Relaxed structures from a DFT study of gaseous TaI5; name: tantalum pentaiodide

They can include metastable forms and fragments. An ion may have rearranged or come apart. Learned potentials proposed many of the starting structures.

The cation of TaI5 (5 I and 1 Ta atoms, charge +1, doublet), relaxed in ωB97X-D3(BJ):
6
pbc="F F F"
Ta -0.013 0.196 -0.103
I 1.673 2.048 0.459
I 1.474 -1.433 1.481
I -1.381 -2.029 0.691
I 0.431 -0.324 -2.532
I -2.183 1.541 0.003

The anion of TaI5 (5 I and 1 Ta atoms, charge -1, doublet), relaxed in ωB97X-D3(BJ):
6
pbc="F F F"
Ta 0.006 -0.007 -0.034
I 1.681 2.135 -0.097
I 1.51 -1.087 1.869
I -1.692 -2.126 0.129
I 0.466 -0.508 -2.594
I -1.971 1.594 0.726
